Relaxed surfaces of AsP3B4 (Pmn21)

Miller indices refer to the conventional cell with roughly a = 6.5 Å, b = 5.6 Å, c = 5.4 Å. A slab's termination, or an adsorbate's site, needn't be the most stable one. Unless it was free, the lattice is the bulk crystal's, which may come from another functional.

A (010) slab (4 As, 16 B and 12 P atoms), relaxed in r2SCAN+rVV10:
32
Lattice="5.3573 0 0 0 6.456 0 0 0 23.2367" pbc="T T F"
As 5.356 0 6.82
P 5.317 3.228 7.021
B 3.468 0 7.31
B 3.516 3.228 7.335
B 0.663 1.643 7.886
P 2.63 1.617 7.86
B 0.663 4.813 7.886
P 2.63 4.839 7.86
B 3.372 1.56 9.739
P 5.343 1.605 9.736
B 3.372 4.896 9.739
P 5.343 4.851 9.736
B 0.682 0 10.618
P 2.659 0 10.664
B 0.584 3.228 10.692
As 2.654 3.228 10.688
B 3.262 0 12.545
As 5.333 0 12.549
B 3.36 3.228 12.619
P 5.338 3.228 12.573
P 2.665 1.623 13.5
B 0.693 1.668 13.498
B 0.693 4.788 13.498
P 2.665 4.833 13.5
B 3.342 1.585 15.351
P 5.309 1.611 15.376
P 5.309 4.845 15.376
B 3.342 4.871 15.351
B 0.838 0 15.902
B 0.79 3.228 15.927
P 2.638 0 16.216
As 2.677 3.228 16.417

A (110) slab (6 As, 24 B and 18 P atoms), relaxed in r2SCAN+rVV10 with the first 16 atoms held:
48
Lattice="5.3573 0 0 0 8.5401 0 0 0 25.8648" pbc="T T F"
B 0.698 4.858 11.221
P 2.679 4.888 11.166
P 0.002 3.065 11.532
B 3.38 3.099 11.571
B 0.701 7.882 12.163
P 2.681 7.915 12.202
B 3.377 6.123 12.513
P 0 6.092 12.568
P 2.679 2.442 13.284
B 0.698 2.501 13.262
B 3.279 0.597 13.613
As 5.352 0.607 13.625
B 0.601 5.503 14.347
As 2.674 5.493 14.336
B 3.377 3.599 14.699
P 0 3.657 14.676
P 2.637 1.202 6.905
B 0.826 1.056 7.306
P 5.315 7.918 7.253
B 3.5 8.2 7.592
P 2.643 4.263 7.967
B 3.366 2.469 8.24
P 5.321 2.434 8.295
B 0.85 4.101 8.274
P 2.66 7.291 9.046
B 0.703 7.384 9.012
B 3.277 5.469 9.378
As 5.333 5.505 9.376
B 0.616 1.829 10.13
As 2.682 1.838 10.099
P 0.002 8.527 10.446
B 3.381 8.485 10.469
P 2.676 0.018 15.409
B 0.7 8.502 15.443
P 0.003 6.709 15.777
B 3.389 6.771 15.782
B 0.697 3.013 16.402
P 2.666 3.018 16.439
B 3.381 1.244 16.78
P 5.344 1.238 16.779
B 3.472 4.388 17.484
B 0.685 6.119 17.528
P 2.641 6.1 17.536
As 0.001 4.208 17.964
B 0.768 0.349 18.264
B 3.517 7.439 18.554
As 2.666 0.707 18.698
P 5.328 7.314 18.938

A (100) slab (4 As, 16 B and 12 P atoms), relaxed in r2SCAN+rVV10 with the first 16 atoms held:
32
Lattice="5.3573 0 0 0 5.5906 0 0 0 25.2331" pbc="T T F"
B 3.279 0.912 10.168
As 5.352 0.927 10.168
B 0.701 4.585 10.168
P 2.681 4.636 10.168
B 3.377 3.698 11.727
B 0.698 1.893 11.837
P 2.679 1.871 11.778
P 0 3.719 11.785
P 0.002 0.955 13.396
B 3.38 1.006 13.396
B 0.601 4.678 13.396
As 2.674 4.663 13.396
B 0.698 1.893 14.955
P 2.679 1.871 15.013
P 0 3.719 15.006
B 3.377 3.698 15.065
As 2.653 4.595 6.792
P 5.307 0.959 6.894
B 3.499 0.755 7.279
B 0.759 4.884 7.279
B 0.698 1.89 8.476
P 2.655 1.887 8.549
P 5.336 3.696 8.547
B 3.372 3.703 8.578
B 3.285 0.92 16.632
As 5.335 0.903 16.64
B 0.703 4.586 16.63
P 2.659 4.664 16.646
B 3.506 3.515 17.902
B 0.832 2.119 17.961
P 2.644 1.862 18.263
P 5.318 3.758 18.276

A (120) slab (8 As, 32 B and 24 P atoms), relaxed in r2SCAN+rVV10:
64
Lattice="5.3573 0 0 0 14.0703 0 0 0 23.6704" pbc="T T F"
P 5.305 1.115 6.873
P 2.617 2.963 7.106
B 3.497 1.29 7.284
B 0.8 2.699 7.449
P 5.297 6.659 7.529
As 2.645 8.623 7.636
B 3.486 6.829 7.914
B 0.754 8.272 8.101
As 5.347 12.164 8.077
B 0.664 0.039 8.376
P 2.624 14.058 8.38
B 3.453 12.355 8.535
B 3.365 3.748 8.77
P 5.325 3.721 8.827
B 0.69 5.526 8.977
P 2.645 5.539 9.02
B 3.368 9.282 9.518
P 5.331 9.287 9.509
B 0.682 11.08 9.716
P 2.651 11.089 9.702
B 3.37 0.703 10.122
P 5.343 0.731 10.092
As 2.66 2.616 10.347
B 0.591 2.59 10.359
B 3.269 6.281 10.762
As 5.339 6.286 10.765
P 2.663 8.145 10.971
B 0.686 8.201 11.001
P 5.342 11.848 11.382
B 3.367 11.892 11.363
B 0.682 13.675 11.538
P 2.66 13.695 11.589
P 5.339 3.338 12.081
B 3.361 3.357 12.132
B 0.689 5.14 12.307
P 2.663 5.184 12.288
B 3.365 8.831 12.669
P 5.341 8.888 12.699
As 2.66 10.747 12.906
B 0.591 10.751 12.908
As 5.339 0.346 13.323
B 3.27 0.372 13.311
B 0.692 2.259 13.548
P 2.664 2.231 13.578
P 5.329 5.944 13.969
B 3.36 5.953 13.955
P 2.652 7.745 14.161
B 0.69 7.751 14.152
B 3.368 11.507 14.694
P 5.324 11.493 14.651
P 2.646 13.312 14.844
B 0.686 13.285 14.9
B 0.774 4.677 15.135
B 3.343 2.924 15.295
P 5.303 2.974 15.291
As 2.669 4.868 15.593
B 3.433 8.76 15.569
B 0.807 10.203 15.756
As 5.324 8.409 16.035
P 2.618 10.373 16.142
B 3.479 0.263 16.222
B 0.818 1.673 16.386
P 5.296 0 16.565
P 2.626 1.847 16.797
